Relaxed structures from a DFT study of these cases:
- a single Cu adatom on bare cubic TaN(100), distorted
- a 2-atom Cu cluster on bare cubic TaN(100), distorted
- a 3-atom Cu cluster on bare cubic TaN(100), distorted
- a 4-atom Cu cluster on bare cubic TaN(100), distorted
- a 5-atom Cu cluster on bare cubic TaN(100), distorted
- a 6-atom Cu cluster on bare cubic TaN(100), distorted

They can include metastable forms and reference structures, such as a clean host or a free molecule. Learned potentials proposed many of the starting structures, and made any amorphous part.

A slab (Cu5N48Ta48, net moment 0.7 μB), relaxed in r2SCAN+rVV10 with the first 32 atoms held:
101
Lattice="12.4087 0 0 0 12.4087 0 0 0 23.4" pbc="T T F"
N 0 0 2
N 3.102 0 2
N 6.204 0 2
N 9.307 0 2
Ta 1.551 1.551 2
Ta 4.653 1.551 2
Ta 7.755 1.551 2
Ta 10.858 1.551 2
N 0 3.102 2
N 3.102 3.102 2
N 6.204 3.102 2
N 9.307 3.102 2
Ta 1.551 4.653 2
Ta 4.653 4.653 2
Ta 7.755 4.653 2
Ta 10.858 4.653 2
N 0 6.204 2
N 3.102 6.204 2
N 6.204 6.204 2
N 9.307 6.204 2
Ta 1.551 7.755 2
Ta 4.653 7.755 2
Ta 7.755 7.755 2
Ta 10.858 7.755 2
N 0 9.306 2
N 3.102 9.306 2
N 6.204 9.306 2
N 9.307 9.306 2
Ta 1.551 10.858 2
Ta 4.653 10.858 2
Ta 7.755 10.858 2
Ta 10.858 10.858 2
Ta 6.348 0.002 4.133
Ta 9.097 0.017 4.136
N 4.639 1.412 4.101
N 10.84 1.361 4.122
N 7.764 1.743 4.116
Ta 3.245 3.13 4.124
N 4.675 4.834 4.139
N 10.811 4.835 4.105
Ta 2.964 6.199 4.123
Ta 9.105 6.221 4.12
N 10.821 7.583 4.129
N 1.55 7.918 4.141
N 7.764 7.971 4.101
Ta 3.25 9.313 4.126
Ta 9.492 9.328 4.145
N 1.549 10.691 4.139
N 7.78 10.683 4.123
N 4.636 11.027 4.117
N 10.835 11.066 4.1
Ta 2.939 12.402 4.102
N 1.562 1.732 4.152
Ta 9.489 3.092 4.153
Ta 12.27 3.09 4.217
N 1.534 4.491 4.154
N 7.772 4.477 4.15
Ta 0.092 6.204 4.249
Ta 6.337 6.226 4.249
N 4.643 7.6 4.184
Ta 12.261 9.323 4.214
Ta 0.123 0.01 4.273
Ta 6.088 3.089 4.305
Ta 6.075 9.332 4.301
N 3.142 0.037 6.213
Ta 10.916 1.551 6.212
Ta 4.729 4.586 6.243
Ta 7.683 4.642 6.234
Ta 1.44 4.718 6.237
Ta 10.939 4.672 6.215
Ta 1.418 7.613 6.246
Ta 7.733 7.68 6.199
Ta 10.949 7.685 6.227
Ta 10.929 10.836 6.193
N 6.123 0.035 6.279
N 9.297 0.001 6.311
Ta 1.422 1.437 6.303
Ta 7.679 1.582 6.303
Ta 4.751 7.839 6.298
N 3.032 9.212 6.283
Ta 7.668 10.823 6.328
Ta 1.405 10.958 6.32
Ta 4.715 1.723 6.363
N 3.057 3.135 6.353
N 9.326 3.098 6.428
N 3.091 6.193 6.381
N 9.293 6.182 6.442
N 9.338 9.301 6.389
Ta 4.817 10.742 6.362
N 0.02 3.094 6.605
N 6.176 6.205 6.621
N 6.34 9.204 6.638
N 0.017 9.275 6.556
N 12.277 0.002 6.7
N 6.274 3.164 6.707
N 12.352 6.167 6.831
Cu 3.112 9.791 8.161
Cu 2.97 12.222 8.179
Cu 6.702 12.368 8.282
Cu 4.767 1.187 8.95
Cu 4.884 11.098 9.051

A slab (Cu5N48Ta48), relaxed in RPBE with the first 32 atoms held:
101
Lattice="12.4087 0 0 0 12.4087 0 0 0 23.4" pbc="T T F"
N 0 0 2
N 3.102 0 2
N 6.204 0 2
N 9.307 0 2
Ta 1.551 1.551 2
Ta 4.653 1.551 2
Ta 7.755 1.551 2
Ta 10.858 1.551 2
N 0 3.102 2
N 3.102 3.102 2
N 6.204 3.102 2
N 9.307 3.102 2
Ta 1.551 4.653 2
Ta 4.653 4.653 2
Ta 7.755 4.653 2
Ta 10.858 4.653 2
N 0 6.204 2
N 3.102 6.204 2
N 6.204 6.204 2
N 9.307 6.204 2
Ta 1.551 7.755 2
Ta 4.653 7.755 2
Ta 7.755 7.755 2
Ta 10.858 7.755 2
N 0 9.306 2
N 3.102 9.306 2
N 6.204 9.306 2
N 9.307 9.306 2
Ta 1.551 10.858 2
Ta 4.653 10.858 2
Ta 7.755 10.858 2
Ta 10.858 10.858 2
N 4.639 1.41 4.138
N 4.64 11.012 4.132
Ta 2.951 12.405 4.144
Ta 6.331 0.006 4.207
Ta 9.127 0.002 4.188
N 10.841 1.375 4.153
N 1.554 1.708 4.197
N 7.773 1.725 4.15
Ta 3.226 3.113 4.184
Ta 9.462 3.1 4.193
N 1.535 4.498 4.175
N 7.754 4.483 4.175
N 4.668 4.801 4.178
N 10.835 4.814 4.167
Ta 2.978 6.196 4.183
Ta 9.148 6.209 4.174
N 4.65 7.604 4.192
N 10.837 7.6 4.166
N 1.546 7.902 4.184
N 7.752 7.935 4.164
Ta 3.227 9.306 4.182
Ta 9.457 9.314 4.193
N 1.555 10.703 4.197
N 7.764 10.688 4.154
N 10.841 11.036 4.154
Ta 0.112 0.002 4.324
Ta 6.097 3.072 4.343
Ta 12.285 3.09 4.268
Ta 0.08 6.202 4.282
Ta 6.318 6.211 4.296
Ta 6.087 9.327 4.33
Ta 12.287 9.323 4.276
N 3.112 0.017 6.309
Ta 10.909 1.572 6.295
Ta 4.717 4.634 6.32
Ta 1.464 4.726 6.318
Ta 7.71 4.668 6.315
Ta 10.941 4.693 6.322
Ta 1.452 7.652 6.334
Ta 7.73 7.699 6.303
Ta 10.943 7.691 6.316
Ta 4.731 7.763 6.345
Ta 10.914 10.842 6.29
N 6.101 0.003 6.398
N 9.301 0.005 6.41
Ta 1.429 1.481 6.385
Ta 7.641 1.527 6.405
Ta 4.688 1.684 6.44
N 3.055 9.222 6.433
Ta 4.758 10.734 6.407
Ta 7.659 10.866 6.413
Ta 1.424 10.951 6.427
N 3.059 3.143 6.456
N 9.323 3.103 6.501
N 3.102 6.2 6.537
N 9.331 9.296 6.489
N 9.303 6.189 6.572
N 0.01 3.116 6.735
N 6.292 9.22 6.707
N 0.007 9.282 6.682
N 12.303 0.009 6.807
N 6.253 3.165 6.759
N 6.205 6.197 6.79
N 12.383 6.189 6.963
Cu 3.175 0.038 8.374
Cu 3.12 9.986 8.435
Cu 7.37 12.327 8.781
Cu 5.246 1.226 9.028
Cu 5.202 11.162 9.083

A slab (Cu5N48Ta48, net moment 0.1 μB), relaxed in r2SCAN+rVV10 with the first 32 atoms held:
101
Lattice="12.4087 0 0 0 12.4087 0 0 0 23.4" pbc="T T F"
N 0 0 2
N 3.102 0 2
N 6.204 0 2
N 9.307 0 2
Ta 1.551 1.551 2
Ta 4.653 1.551 2
Ta 7.755 1.551 2
Ta 10.858 1.551 2
N 0 3.102 2
N 3.102 3.102 2
N 6.204 3.102 2
N 9.307 3.102 2
Ta 1.551 4.653 2
Ta 4.653 4.653 2
Ta 7.755 4.653 2
Ta 10.858 4.653 2
N 0 6.204 2
N 3.102 6.204 2
N 6.204 6.204 2
N 9.307 6.204 2
Ta 1.551 7.755 2
Ta 4.653 7.755 2
Ta 7.755 7.755 2
Ta 10.858 7.755 2
N 0 9.306 2
N 3.102 9.306 2
N 6.204 9.306 2
N 9.307 9.306 2
Ta 1.551 10.858 2
Ta 4.653 10.858 2
Ta 7.755 10.858 2
Ta 10.858 10.858 2
Ta 2.927 0.001 4.095
Ta 9.093 0.01 4.146
N 4.632 1.408 4.14
N 10.834 1.365 4.125
N 7.803 1.76 4.105
Ta 3.259 3.12 4.125
Ta 9.522 3.115 4.146
N 7.806 4.494 4.128
N 4.67 4.838 4.13
N 10.825 4.853 4.109
Ta 2.966 6.207 4.119
N 4.652 7.608 4.133
N 10.847 7.588 4.124
N 1.555 7.927 4.139
N 7.748 7.98 4.084
Ta 3.242 9.318 4.108
Ta 9.49 9.32 4.144
N 7.771 10.69 4.124
N 4.636 11.06 4.096
N 10.822 11.06 4.106
Ta 6.344 0.028 4.162
N 1.565 1.735 4.156
Ta 12.276 3.099 4.208
N 1.554 4.486 4.163
Ta 6.338 6.238 4.237
Ta 9.125 6.244 4.153
Ta 12.27 9.327 4.222
N 1.555 10.697 4.176
Ta 0.116 0.001 4.272
Ta 6.109 3.105 4.255
Ta 0.11 6.205 4.252
Ta 6.069 9.333 4.264
N 3.123 0.048 6.22
Ta 10.926 1.522 6.218
Ta 7.677 1.64 6.214
Ta 4.76 4.577 6.232
Ta 7.661 4.597 6.228
Ta 1.447 4.731 6.246
Ta 10.952 4.692 6.222
Ta 7.784 7.627 6.193
Ta 10.958 7.683 6.226
Ta 4.758 10.747 6.232
Ta 10.936 10.847 6.203
Ta 1.418 1.433 6.281
Ta 4.758 1.698 6.324
Ta 1.431 7.618 6.257
Ta 4.74 7.863 6.348
N 3.03 9.257 6.262
Ta 7.631 10.85 6.327
Ta 1.42 10.956 6.348
N 9.266 0.011 6.362
N 6.209 0.068 6.433
N 3.097 3.119 6.359
N 9.347 3.108 6.406
N 3.101 6.196 6.364
N 9.345 9.298 6.374
N 9.313 6.153 6.462
N 0.028 3.095 6.583
N 6.183 6.21 6.59
N 6.372 9.192 6.581
N 0.024 9.284 6.558
N 6.248 3.135 6.836
N 12.295 12.407 6.753
N 12.372 6.176 6.855
Cu 3.251 12.193 8.141
Cu 3.311 9.608 8.192
Cu 5.795 12.148 8.331
Cu 5.807 9.668 8.447
Cu 4.373 10.977 9.769

A slab (Cu5N48Ta48), relaxed in RPBE with the first 32 atoms held:
101
Lattice="12.4087 0 0 0 12.4087 0 0 0 23.4" pbc="T T F"
N 0 0 2
N 3.102 0 2
N 6.204 0 2
N 9.307 0 2
Ta 1.551 1.551 2
Ta 4.653 1.551 2
Ta 7.755 1.551 2
Ta 10.858 1.551 2
N 0 3.102 2
N 3.102 3.102 2
N 6.204 3.102 2
N 9.307 3.102 2
Ta 1.551 4.653 2
Ta 4.653 4.653 2
Ta 7.755 4.653 2
Ta 10.858 4.653 2
N 0 6.204 2
N 3.102 6.204 2
N 6.204 6.204 2
N 9.307 6.204 2
Ta 1.551 7.755 2
Ta 4.653 7.755 2
Ta 7.755 7.755 2
Ta 10.858 7.755 2
N 0 9.306 2
N 3.102 9.306 2
N 6.204 9.306 2
N 9.307 9.306 2
Ta 1.551 10.858 2
Ta 4.653 10.858 2
Ta 7.755 10.858 2
Ta 10.858 10.858 2
Ta 2.943 0.007 4.147
N 7.798 7.912 4.146
Ta 6.304 0.005 4.247
Ta 9.14 0.013 4.18
N 4.645 1.39 4.187
N 10.845 1.394 4.168
N 1.561 1.714 4.167
N 7.761 1.718 4.159
Ta 3.249 3.092 4.196
Ta 9.449 3.111 4.183
N 1.57 4.49 4.165
N 7.752 4.494 4.157
N 4.653 4.814 4.175
N 10.842 4.821 4.185
Ta 2.964 6.2 4.186
Ta 9.148 6.194 4.186
N 4.634 7.598 4.221
N 10.845 7.587 4.171
N 1.56 7.915 4.162
Ta 3.257 9.301 4.158
Ta 9.455 9.314 4.198
N 1.565 10.701 4.178
N 7.78 10.707 4.161
N 4.638 11.013 4.169
N 10.847 11.04 4.159
Ta 0.115 0.009 4.293
Ta 6.099 3.089 4.307
Ta 12.317 3.101 4.264
Ta 0.113 6.196 4.276
Ta 6.309 6.227 4.264
Ta 6.124 9.295 4.269
Ta 12.31 9.319 4.297
N 3.13 0.01 6.295
Ta 7.695 1.603 6.304
Ta 10.951 1.629 6.319
Ta 1.457 4.634 6.315
Ta 4.739 4.584 6.318
Ta 7.676 4.625 6.303
Ta 10.956 4.593 6.335
Ta 1.479 7.676 6.319
Ta 7.694 7.794 6.305
Ta 10.929 7.78 6.305
Ta 7.692 10.767 6.333
Ta 10.904 10.812 6.294
N 9.284 0.004 6.422
Ta 1.456 1.557 6.362
Ta 4.734 1.646 6.419
N 3.1 6.196 6.447
Ta 4.79 7.847 6.434
N 3.082 9.278 6.381
Ta 4.795 10.742 6.351
Ta 1.44 10.905 6.404
N 3.095 3.111 6.509
N 9.327 3.112 6.545
N 9.296 6.197 6.453
N 9.336 9.29 6.574
N 6.255 0.006 6.662
N 12.32 0.011 6.693
N 6.198 6.2 6.704
N 0.02 9.29 6.731
N 12.369 6.191 6.772
N 0.018 3.106 6.946
N 6.248 3.126 6.893
N 6.324 9.256 7.106
Cu 2.992 12.286 8.337
Cu 3.046 9.717 8.419
Cu 5.47 12.327 8.611
Cu 5.512 9.685 8.857
Cu 4.054 11.089 10.155

A slab (Cu6N48Ta48), relaxed in PBEsol with the first 32 atoms held:
102
Lattice="12.4087 0 0 0 12.4087 0 0 0 23.4" pbc="T T F"
N 0 0 2
N 3.102 0 2
N 6.204 0 2
N 9.307 0 2
Ta 1.551 1.551 2
Ta 4.653 1.551 2
Ta 7.755 1.551 2
Ta 10.858 1.551 2
N 0 3.102 2
N 3.102 3.102 2
N 6.204 3.102 2
N 9.307 3.102 2
Ta 1.551 4.653 2
Ta 4.653 4.653 2
Ta 7.755 4.653 2
Ta 10.858 4.653 2
N 0 6.204 2
N 3.102 6.204 2
N 6.204 6.204 2
N 9.307 6.204 2
Ta 1.551 7.755 2
Ta 4.653 7.755 2
Ta 7.755 7.755 2
Ta 10.858 7.755 2
N 0 9.306 2
N 3.102 9.306 2
N 6.204 9.306 2
N 9.307 9.306 2
Ta 1.551 10.858 2
Ta 4.653 10.858 2
Ta 7.755 10.858 2
Ta 10.858 10.858 2
Ta 0.141 -0.001 4.147
N 4.664 1.375 4.113
N 10.859 1.39 4.126
N 1.554 1.716 4.128
N 7.74 1.713 4.115
Ta 6.05 3.102 4.144
Ta 12.277 3.102 4.144
N 1.553 4.487 4.128
N 7.74 4.491 4.115
N 4.664 4.829 4.114
N 10.859 4.814 4.126
Ta 0.141 6.205 4.147
N 4.667 7.584 4.102
N 10.865 7.587 4.137
N 1.539 7.92 4.094
N 7.747 7.932 4.109
Ta 3.238 9.307 4.142
Ta 12.247 9.306 4.108
N 1.539 10.693 4.094
N 7.747 10.681 4.109
N 4.667 11.029 4.102
N 10.865 11.026 4.138
Ta 3.226 3.102 4.205
Ta 9.411 3.102 4.194
Ta 2.98 6.217 4.215
Ta 6.36 6.215 4.155
Ta 9.183 6.215 4.193
Ta 6.04 9.306 4.158
Ta 9.435 9.306 4.213
Ta 2.98 12.396 4.215
Ta 6.36 12.398 4.155
Ta 9.183 12.397 4.193
Ta 1.631 1.52 6.231
Ta 4.632 1.58 6.201
Ta 7.812 1.585 6.211
Ta 10.761 1.643 6.22
Ta 4.631 4.624 6.201
Ta 7.812 4.619 6.211
Ta 10.761 4.561 6.22
Ta 1.631 4.684 6.231
Ta 7.795 7.755 6.197
N 0.021 9.306 6.217
Ta 7.795 10.858 6.197
Ta 1.669 7.656 6.302
Ta 4.59 7.766 6.294
Ta 10.727 7.841 6.301
N 3.033 9.306 6.296
Ta 4.59 10.846 6.294
Ta 10.727 10.771 6.301
Ta 1.669 10.956 6.302
N 6.227 0.004 6.424
N 12.357 0.1 6.351
N 0.002 3.102 6.416
N 12.357 6.104 6.352
N 6.226 6.2 6.424
N 6.22 9.306 6.379
N 9.305 0.015 6.534
N 3.19 0.062 6.544
N 6.204 3.102 6.469
N 3.19 6.142 6.544
N 9.304 6.189 6.534
N 3.111 3.102 6.585
N 9.209 9.306 6.632
N 9.253 3.102 6.712
Cu 0.029 6.868 8.183
Cu 12.357 9.307 8.209
Cu 0.03 11.746 8.183
Cu 3.99 9.306 8.478
Cu 1.969 8.094 8.902
Cu 1.969 10.52 8.902

A slab (Cu6N48Ta48), relaxed in PBEsol with the first 32 atoms held:
102
Lattice="12.4087 0 0 0 12.4087 0 0 0 23.4" pbc="T T F"
N 0 0 2
N 3.102 0 2
N 6.204 0 2
N 9.307 0 2
Ta 1.551 1.551 2
Ta 4.653 1.551 2
Ta 7.755 1.551 2
Ta 10.858 1.551 2
N 0 3.102 2
N 3.102 3.102 2
N 6.204 3.102 2
N 9.307 3.102 2
Ta 1.551 4.653 2
Ta 4.653 4.653 2
Ta 7.755 4.653 2
Ta 10.858 4.653 2
N 0 6.204 2
N 3.102 6.204 2
N 6.204 6.204 2
N 9.307 6.204 2
Ta 1.551 7.755 2
Ta 4.653 7.755 2
Ta 7.755 7.755 2
Ta 10.858 7.755 2
N 0 9.306 2
N 3.102 9.306 2
N 6.204 9.306 2
N 9.307 9.306 2
Ta 1.551 10.858 2
Ta 4.653 10.858 2
Ta 7.755 10.858 2
Ta 10.858 10.858 2
Ta 0.148 0 4.148
Ta 2.937 0 4.117
N 4.637 1.387 4.116
N 10.847 1.39 4.107
N 1.566 1.723 4.119
N 7.761 1.717 4.117
Ta 3.255 3.099 4.146
N 1.558 4.488 4.123
N 7.755 4.49 4.11
N 4.645 4.821 4.119
N 10.853 4.822 4.117
Ta 2.954 6.204 4.141
Ta 9.152 6.204 4.148
N 4.644 7.588 4.119
N 10.853 7.587 4.117
N 1.558 7.92 4.123
N 7.755 7.919 4.11
Ta 3.255 9.31 4.146
N 1.566 10.685 4.119
N 7.761 10.691 4.117
N 4.637 11.021 4.116
N 10.848 11.018 4.107
Ta 6.309 0 4.193
Ta 9.162 -0.001 4.155
Ta 6.08 3.102 4.195
Ta 9.452 3.104 4.158
Ta 12.282 3.088 4.205
Ta 0.127 6.204 4.198
Ta 6.317 6.204 4.189
Ta 6.08 9.306 4.194
Ta 9.452 9.305 4.158
Ta 12.282 9.32 4.205
N 3.105 0 6.23
Ta 7.7 1.566 6.201
Ta 4.754 4.631 6.218
Ta 1.478 4.723 6.217
Ta 7.722 4.654 6.207
Ta 10.879 4.653 6.202
Ta 1.478 7.686 6.217
Ta 4.754 7.777 6.218
Ta 7.722 7.755 6.207
Ta 10.879 7.756 6.202
Ta 7.7 10.842 6.201
N 12.312 0 6.327
Ta 1.397 1.513 6.319
Ta 4.775 1.608 6.272
Ta 10.863 1.6 6.279
Ta 4.775 10.8 6.272
Ta 10.863 10.81 6.279
Ta 1.397 10.895 6.319
N 9.245 0 6.381
N 3.118 3.197 6.358
N 3.118 6.204 6.402
N 3.118 9.212 6.358
N 6.212 0 6.523
N 9.302 3.113 6.476
N 12.396 3.151 6.504
N 9.292 6.204 6.462
N 9.302 9.296 6.476
N 12.396 9.258 6.504
N 6.257 3.129 6.62
N 6.233 6.204 6.592
N 12.347 6.204 6.595
N 6.257 9.28 6.621
Cu 3.127 0 8.196
Cu 3.048 2.452 8.179
Cu 3.047 9.956 8.179
Cu 11.597 0 8.391
Cu 1.153 1.215 8.953
Cu 1.152 11.194 8.953

A slab (Cu6N48Ta48), relaxed in PBEsol with the first 32 atoms held:
102
Lattice="12.4087 0 0 0 12.4087 0 0 0 23.4" pbc="T T F"
N 0 0 2
N 3.102 0 2
N 6.204 0 2
N 9.307 0 2
Ta 1.551 1.551 2
Ta 4.653 1.551 2
Ta 7.755 1.551 2
Ta 10.858 1.551 2
N 0 3.102 2
N 3.102 3.102 2
N 6.204 3.102 2
N 9.307 3.102 2
Ta 1.551 4.653 2
Ta 4.653 4.653 2
Ta 7.755 4.653 2
Ta 10.858 4.653 2
N 0 6.204 2
N 3.102 6.204 2
N 6.204 6.204 2
N 9.307 6.204 2
Ta 1.551 7.755 2
Ta 4.653 7.755 2
Ta 7.755 7.755 2
Ta 10.858 7.755 2
N 0 9.306 2
N 3.102 9.306 2
N 6.204 9.306 2
N 9.307 9.306 2
Ta 1.551 10.858 2
Ta 4.653 10.858 2
Ta 7.755 10.858 2
Ta 10.858 10.858 2
Ta 2.94 0 4.111
Ta 6.328 -0.001 4.135
Ta 9.134 0 4.139
N 4.639 1.388 4.11
N 10.849 1.373 4.105
N 1.556 1.719 4.133
N 7.763 1.719 4.111
Ta 3.247 3.097 4.134
N 1.554 4.494 4.132
N 7.764 4.476 4.114
N 4.655 4.815 4.135
N 10.833 4.817 4.113
Ta 2.973 6.204 4.136
Ta 9.137 6.204 4.128
N 4.656 7.593 4.134
N 10.833 7.591 4.113
N 1.553 7.914 4.132
N 7.764 7.932 4.114
Ta 3.247 9.31 4.135
N 1.556 10.689 4.133
N 7.763 10.689 4.111
N 4.638 11.02 4.109
N 10.848 11.036 4.105
Ta 0.127 0 4.212
Ta 6.08 3.085 4.238
Ta 9.46 3.089 4.15
Ta 12.286 3.092 4.201
Ta 0.104 6.204 4.207
Ta 6.328 6.204 4.21
Ta 6.08 9.323 4.237
Ta 9.46 9.319 4.15
Ta 12.286 9.316 4.201
N 3.131 0 6.214
Ta 10.906 1.556 6.19
Ta 4.739 4.603 6.242
Ta 1.441 4.747 6.224
Ta 7.725 4.672 6.199
Ta 10.913 4.676 6.206
Ta 1.441 7.661 6.224
Ta 7.725 7.736 6.199
Ta 10.913 7.732 6.206
Ta 4.739 7.805 6.241
Ta 10.906 10.852 6.19
N 6.165 0 6.289
N 9.31 0 6.346
Ta 1.411 1.464 6.291
Ta 7.714 1.582 6.28
Ta 4.792 1.662 6.334
N 3.052 3.196 6.324
N 3.052 9.212 6.325
Ta 4.792 10.746 6.333
Ta 7.714 10.826 6.28
Ta 1.411 10.944 6.291
N 9.337 3.107 6.436
N 3.099 6.205 6.388
N 9.296 6.204 6.446
N 9.336 9.302 6.436
N -0.001 3.117 6.541
N -0.001 9.291 6.541
N 12.301 0 6.628
N 6.3 3.171 6.581
N 6.209 6.204 6.57
N 6.3 9.236 6.581
N 12.34 6.204 6.697
Cu 2.942 0.001 8.206
Cu 3.064 2.473 8.163
Cu 3.062 9.938 8.163
Cu 6.795 0 8.287
Cu 4.899 1.224 8.986
Cu 4.898 11.187 8.986

A slab (Cu6N48Ta48), relaxed in PBEsol with the first 32 atoms held:
102
Lattice="12.4087 0 0 0 12.4087 0 0 0 23.4" pbc="T T F"
N 0 0 2
N 3.102 0 2
N 6.204 0 2
N 9.307 0 2
Ta 1.551 1.551 2
Ta 4.653 1.551 2
Ta 7.755 1.551 2
Ta 10.858 1.551 2
N 0 3.102 2
N 3.102 3.102 2
N 6.204 3.102 2
N 9.307 3.102 2
Ta 1.551 4.653 2
Ta 4.653 4.653 2
Ta 7.755 4.653 2
Ta 10.858 4.653 2
N 0 6.204 2
N 3.102 6.204 2
N 6.204 6.204 2
N 9.307 6.204 2
Ta 1.551 7.755 2
Ta 4.653 7.755 2
Ta 7.755 7.755 2
Ta 10.858 7.755 2
N 0 9.306 2
N 3.102 9.306 2
N 6.204 9.306 2
N 9.307 9.306 2
Ta 1.551 10.858 2
Ta 4.653 10.858 2
Ta 7.755 10.858 2
Ta 10.858 10.858 2
N 4.663 1.373 4.113
N 10.859 1.393 4.133
N 1.552 1.712 4.134
N 7.728 1.717 4.112
Ta 6.03 3.102 4.129
Ta 12.28 3.102 4.135
N 1.552 4.492 4.134
N 7.728 4.487 4.112
N 4.663 4.832 4.113
N 10.859 4.811 4.134
Ta 0.141 6.208 4.134
Ta 6.361 6.217 4.149
N 4.662 7.587 4.111
N 10.861 7.587 4.133
N 1.536 7.917 4.11
N 7.747 7.934 4.104
Ta 3.226 9.306 4.136
Ta 6.03 9.306 4.139
Ta 12.247 9.306 4.11
N 1.536 10.696 4.11
N 7.747 10.678 4.104
N 4.662 11.026 4.112
N 10.86 11.026 4.133
Ta 0.141 12.405 4.134
Ta 6.361 12.395 4.149
Ta 3.225 3.102 4.208
Ta 9.408 3.102 4.207
Ta 2.98 6.22 4.237
Ta 9.182 6.212 4.199
Ta 9.433 9.306 4.213
Ta 2.98 12.392 4.237
Ta 9.182 12.4 4.199
Ta 1.634 1.495 6.242
Ta 4.617 1.566 6.198
Ta 7.813 1.581 6.205
Ta 10.743 1.648 6.226
Ta 4.617 4.638 6.198
Ta 7.813 4.623 6.205
Ta 10.743 4.556 6.226
Ta 1.634 4.709 6.242
Ta 7.805 7.756 6.189
N 0.031 9.306 6.215
Ta 7.804 10.857 6.189
N 12.355 0.092 6.323
N 12.355 6.112 6.323
Ta 1.688 7.644 6.333
Ta 4.607 7.715 6.28
Ta 10.719 7.845 6.291
N 3.064 9.306 6.29
N 6.202 9.306 6.343
Ta 10.718 10.768 6.292
Ta 4.607 10.898 6.28
Ta 1.688 10.969 6.333
N 6.234 0.004 6.431
N 6.189 3.102 6.443
N 12.404 3.102 6.384
N 6.234 6.2 6.43
N 9.304 0.014 6.533
N 9.304 6.19 6.533
N 3.193 0.07 6.59
N 3.102 3.102 6.561
N 3.193 6.133 6.59
N 9.199 9.306 6.635
N 9.236 3.102 6.71
Cu 12.369 6.834 8.162
Cu 12.246 9.306 8.208
Cu 12.369 11.778 8.162
Cu 3.69 9.306 8.282
Cu 1.796 8.084 8.986
Cu 1.796 10.529 8.986

A slab (Cu6N48Ta48), relaxed in PBEsol with the first 32 atoms held:
102
Lattice="12.4087 0 0 0 12.4087 0 0 0 23.4" pbc="T T F"
N 0 0 2
N 3.102 0 2
N 6.204 0 2
N 9.307 0 2
Ta 1.551 1.551 2
Ta 4.653 1.551 2
Ta 7.755 1.551 2
Ta 10.858 1.551 2
N 0 3.102 2
N 3.102 3.102 2
N 6.204 3.102 2
N 9.307 3.102 2
Ta 1.551 4.653 2
Ta 4.653 4.653 2
Ta 7.755 4.653 2
Ta 10.858 4.653 2
N 0 6.204 2
N 3.102 6.204 2
N 6.204 6.204 2
N 9.307 6.204 2
Ta 1.551 7.755 2
Ta 4.653 7.755 2
Ta 7.755 7.755 2
Ta 10.858 7.755 2
N 0 9.306 2
N 3.102 9.306 2
N 6.204 9.306 2
N 9.307 9.306 2
Ta 1.551 10.858 2
Ta 4.653 10.858 2
Ta 7.755 10.858 2
Ta 10.858 10.858 2
N 4.641 1.365 4.077
N 10.848 1.376 4.106
N 1.554 1.711 4.136
N 7.759 1.723 4.098
Ta 3.255 3.094 4.136
N 1.564 4.487 4.123
N 7.742 4.467 4.104
N 4.645 4.811 4.12
N 10.851 4.813 4.114
Ta 2.969 6.2 4.143
Ta 9.151 6.186 4.141
N 4.656 7.592 4.113
N 10.837 7.582 4.115
N 1.552 7.924 4.112
N 7.77 7.917 4.116
Ta 3.253 9.315 4.146
N 1.552 10.685 4.132
N 7.768 10.682 4.11
N 4.65 11.016 4.116
N 10.85 11.031 4.108
Ta 2.941 12.405 4.107
Ta 6.341 12.406 4.141
Ta 0.134 0.002 4.224
Ta 9.137 0.002 4.154
Ta 6.057 3.09 4.208
Ta 9.447 3.09 4.159
Ta 12.289 3.088 4.206
Ta 0.116 6.201 4.2
Ta 6.319 6.183 4.212
Ta 6.082 9.322 4.238
Ta 9.462 9.312 4.153
Ta 12.284 9.313 4.197
Ta 4.734 1.593 6.227
Ta 10.912 1.571 6.192
Ta 10.911 4.678 6.204
Ta 1.452 4.767 6.215
Ta 7.793 4.758 6.198
Ta 1.477 7.729 6.195
Ta 4.716 7.776 6.205
Ta 7.713 7.758 6.199
Ta 10.914 7.772 6.209
Ta 7.723 10.863 6.243
Ta 10.901 10.854 6.197
N 3.139 12.369 6.225
Ta 1.433 1.516 6.301
Ta 7.746 1.543 6.284
N 3.011 3.175 6.302
Ta 4.724 4.566 6.314
Ta 4.71 10.685 6.342
Ta 1.443 10.929 6.261
N 6.159 12.357 6.323
N 9.337 3.116 6.433
N 3.095 6.211 6.397
N 3.063 9.269 6.378
N 9.314 12.399 6.397
N 0.003 3.135 6.549
N 6.355 3.185 6.454
N 9.326 6.249 6.47
N 9.33 9.31 6.452
N 12.323 0.002 6.599
N 6.202 6.196 6.556
N 0.012 9.318 6.586
N 6.272 9.253 6.595
N 12.362 6.241 6.65
Cu 2.927 0.244 8.146
Cu 3.377 2.725 8.187
Cu 6.389 0.281 8.267
Cu 5.89 2.734 8.322
Cu 4.641 11.185 8.942
Cu 4.591 1.168 9.5
